Relaxed structures: Cmcm Pd3S(110) on Im-3m W(110)

1 cell of Pd3S(110) on 4 of W(110), with [1-10] along [1-10]; the film is strained by +0.3% and −1.9% in the plane and +1.0% along its normal. The learned potential PET-MAD placed the film on the substrate, for up to three pairs of terminations. DFT then relaxed up to 6 Å on each side of the interface, with the rest of the substrate held and the rest of the film rigid, and the same atoms of each slab alone.

The interface (18 Pd, 6 S and 24 W atoms), relaxed in r2SCAN+rVV10:
48
Lattice="-3.6475 2.5792 0 -3.6475 -5.1584 0 0 0 38.4" pbc="T T F"
W -5.47 -3.866 6.843
W -2.735 -3.866 6.843
W -3.647 -1.287 6.843
W -0.911 -1.287 6.843
W -3.646 -5.157 8.994
W -4.558 -2.578 8.994
W -1.822 -2.578 8.994
W -2.734 0.001 8.994
W -2.736 -3.869 11.222
W -3.647 -1.29 11.222
W -0.912 -1.29 11.222
W -1.824 1.29 11.222
W -3.65 -5.153 13.46
W -4.565 -2.574 13.457
W -1.83 -2.574 13.459
W -2.74 0.004 13.462
W -2.753 -3.858 15.687
W -5.482 -3.847 15.703
W -3.67 -1.275 15.691
W -0.921 -1.274 15.692
W -4.557 -2.556 17.916
W -1.899 -2.548 17.881
W -2.748 0.02 17.877
W -0.047 0.032 17.935
S -4.176 0.898 19.68
Pd -6.043 -1.453 19.981
Pd -5.147 -4.037 20.131
Pd -3.23 -1.39 20.211
Pd -3.758 1.923 21.737
S -3.336 -3.427 22.064
Pd -5.027 -2.027 22.541
Pd -2.634 -0.422 22.937
S -4.441 0.886 23.739
Pd -3.565 -3.642 24.363
Pd -4.496 -1.002 25.05
Pd -2.67 1.578 25.05
Pd -1.778 -0.983 25.71
S -4.608 -2.845 26.399
Pd -6.4 -1.413 27.019
Pd -3.663 0.196 27.428
S -1.77 -1.026 28.132
Pd -4.487 -2.483 28.649
Pd -0.021 -0.03 29.197
Pd -1.985 -2.793 29.696
Pd -2.841 -0.178 30.033
Pd -4.917 -3.344 31.155
S -6.481 -1.716 31.31
Pd -4.257 1.553 31.552

The strained slab of Cmcm Pd3S(110) alone (18 Pd and 6 S atoms), relaxed in r2SCAN+rVV10:
24
Lattice="-3.6475 2.5792 0 -3.6475 -5.1584 0 0 0 25.6" pbc="T T F"
S -3.33 0.302 6.723
Pd -6.042 -1.646 7.493
Pd -3.327 -1.584 8.026
Pd -1.545 0.93 8.016
Pd -4.323 1.016 8.632
S -3.508 -3.442 9.338
Pd -5.349 -2.152 10.08
Pd -2.52 -0.265 10.37
S -4.361 1.038 11.037
Pd -3.546 -3.414 11.702
Pd -4.488 -0.815 12.384
Pd -2.662 1.765 12.384
Pd -1.769 -0.796 13.044
S -4.6 -2.658 13.733
Pd -2.745 -3.805 14.353
Pd -3.655 0.384 14.762
S -1.762 -0.838 15.466
Pd -4.479 -2.296 15.983
Pd -3.661 -5.001 16.531
Pd -1.977 -2.606 17.03
Pd -2.833 0.009 17.367
Pd -4.908 -3.157 18.489
S -6.473 -1.529 18.644
Pd -0.602 -0.839 18.886

The interface (18 Pd, 6 S and 24 W atoms), relaxed in r2SCAN+rVV10:
48
Lattice="-3.6475 2.5792 0 -3.6475 -5.1584 0 0 0 38.4" pbc="T T F"
W -5.47 -3.866 6.612
W -2.735 -3.866 6.612
W -3.647 -1.287 6.612
W -0.911 -1.287 6.612
W -3.646 -5.157 8.763
W -4.558 -2.578 8.763
W -1.822 -2.578 8.763
W -2.734 0.001 8.763
W -2.736 -3.869 10.991
W -3.647 -1.29 10.991
W -0.912 -1.29 10.991
W -1.824 1.29 10.991
W -4.562 -2.58 13.228
W -1.827 -2.577 13.226
W -2.736 0.002 13.228
W -0.001 0 13.23
W -3.659 -1.282 15.437
W -6.384 -1.294 15.479
W -4.556 1.291 15.479
W -1.819 1.286 15.456
W -4.539 -2.576 17.613
W -2.733 -0.021 17.613
W -1.861 -2.554 17.658
W -3.627 2.564 17.751
Pd -4.088 -0.98 19.622
Pd -1.614 1.14 19.723
S -3.437 2.428 20.457
Pd -2.365 -2.199 21.163
Pd -5.257 -2.129 21.823
Pd -3.394 0.504 21.823
Pd -0.734 0.517 22.48
S -3.522 -1.381 23.135
Pd -5.362 -0.08 23.829
Pd -2.577 1.82 24.198
S -0.776 0.547 24.851
Pd -3.572 -1.347 25.518
Pd -6.331 -1.327 26.185
Pd -4.511 1.252 26.184
Pd -1.805 1.269 26.865
S -4.628 -0.593 27.546
Pd -2.844 -1.868 28.178
Pd -3.64 -5.149 28.5
S -1.85 1.305 29.235
Pd -4.696 -0.56 29.92
Pd -2.034 -0.535 30.546
Pd -3.829 -3.075 30.56
Pd -2.971 2.082 31.098
S -2.023 -2.439 31.851

The strained slab of Cmcm Pd3S(110) alone (18 Pd and 6 S atoms), relaxed in r2SCAN+rVV10:
24
Lattice="-3.6475 2.5792 0 -3.6475 -5.1584 0 0 0 25.6" pbc="T T F"
Pd -4.73 -1.269 6.745
S -6.177 -3.215 6.89
Pd -3.999 -4.051 7.213
Pd -2.473 -2.046 8.226
Pd -3.402 0.504 8.544
Pd -5.396 -2.287 9.04
Pd -0.941 0.167 9.637
S -3.666 -1.286 10.118
Pd -5.405 0.043 10.855
Pd -2.661 1.722 11.248
S -0.817 0.568 11.898
Pd -3.635 -1.312 12.547
Pd -2.747 -3.871 13.213
Pd -0.926 -1.292 13.213
Pd -1.868 1.305 13.893
S -4.691 -0.557 14.575
Pd -2.907 -1.833 15.207
Pd -3.704 -5.113 15.529
S -1.914 1.34 16.263
Pd -4.759 -0.525 16.948
Pd -3.893 -3.04 17.589
Pd -2.097 -0.5 17.575
Pd -3.034 2.118 18.126
S -2.086 -2.404 18.88

The interface (18 Pd, 6 S and 24 W atoms), relaxed in r2SCAN+rVV10:
48
Lattice="-3.6475 2.5792 0 -3.6475 -5.1584 0 0 0 40.32" pbc="T T F"
W -5.47 -3.866 7.412
W -2.735 -3.866 7.412
W -3.647 -1.287 7.412
W -0.911 -1.287 7.412
W -3.646 -5.157 9.563
W -4.558 -2.578 9.563
W -1.822 -2.578 9.563
W -2.734 0.001 9.563
W -2.736 -3.869 11.791
W -3.647 -1.29 11.791
W -0.912 -1.29 11.791
W -1.824 1.29 11.791
W -4.565 -2.577 14.027
W -1.828 -2.576 14.026
W -2.74 0.004 14.027
W -0.005 0.003 14.027
W -3.655 -1.285 16.233
W -1.834 1.297 16.246
W -2.743 -3.859 16.282
W -0.924 -1.286 16.282
W -4.56 -2.554 18.393
W -2.761 -0.009 18.394
W -1.834 -2.572 18.493
W -0.02 0.013 18.547
Pd -3.675 -1.272 20.47
Pd -1.855 1.311 20.466
S -0.046 0.03 21.116
Pd -5.612 -1.757 22.429
Pd -3.864 0.716 22.429
Pd -1.139 0.804 23.093
S -3.974 -1.061 23.8
Pd -2.183 -2.327 24.368
Pd -3 2.119 24.765
S -1.202 0.848 25.438
Pd -4.015 -1.035 26.113
Pd -3.127 -3.593 26.779
Pd -1.306 -1.015 26.779
Pd -5.882 -3.575 27.439
S -5.084 -0.271 28.141
Pd -3.301 -1.538 28.765
Pd -4.077 -4.854 29.098
S -5.924 -3.547 29.802
Pd -5.151 -0.232 30.438
Pd -4.244 -2.838 31.138
Pd -2.394 -0.216 31.129
Pd -3.337 2.35 31.725
S -2.554 -2.061 32.574
Pd -4.399 -0.754 32.997

The strained slab of Cmcm Pd3S(110) alone (18 Pd and 6 S atoms), relaxed in r2SCAN+rVV10:
24
Lattice="-3.6475 2.5792 0 -3.6475 -5.1584 0 0 0 25.6" pbc="T T F"
Pd -5.536 -3.742 6.539
S -3.775 -5.066 7.003
Pd -3.037 -1.78 7.855
Pd -3.97 0.861 8.427
Pd -5.806 -1.723 8.479
Pd -1.253 0.864 9.119
S -4.071 -0.99 9.745
Pd -2.264 -2.255 10.49
Pd -3.097 2.153 10.798
S -1.285 0.902 11.435
Pd -4.125 -0.959 12.132
Pd -3.237 -3.518 12.798
Pd -1.417 -0.939 12.798
Pd -5.993 -3.499 13.459
S -5.195 -0.195 14.16
Pd -3.412 -1.463 14.785
Pd -0.54 0.38 15.117
S -2.387 1.687 15.821
Pd -5.262 -0.157 16.457
Pd -2.504 -0.14 17.149
Pd -4.354 -2.762 17.158
Pd -3.447 2.425 17.744
S -2.664 -1.986 18.593
Pd -4.51 -0.679 19.016
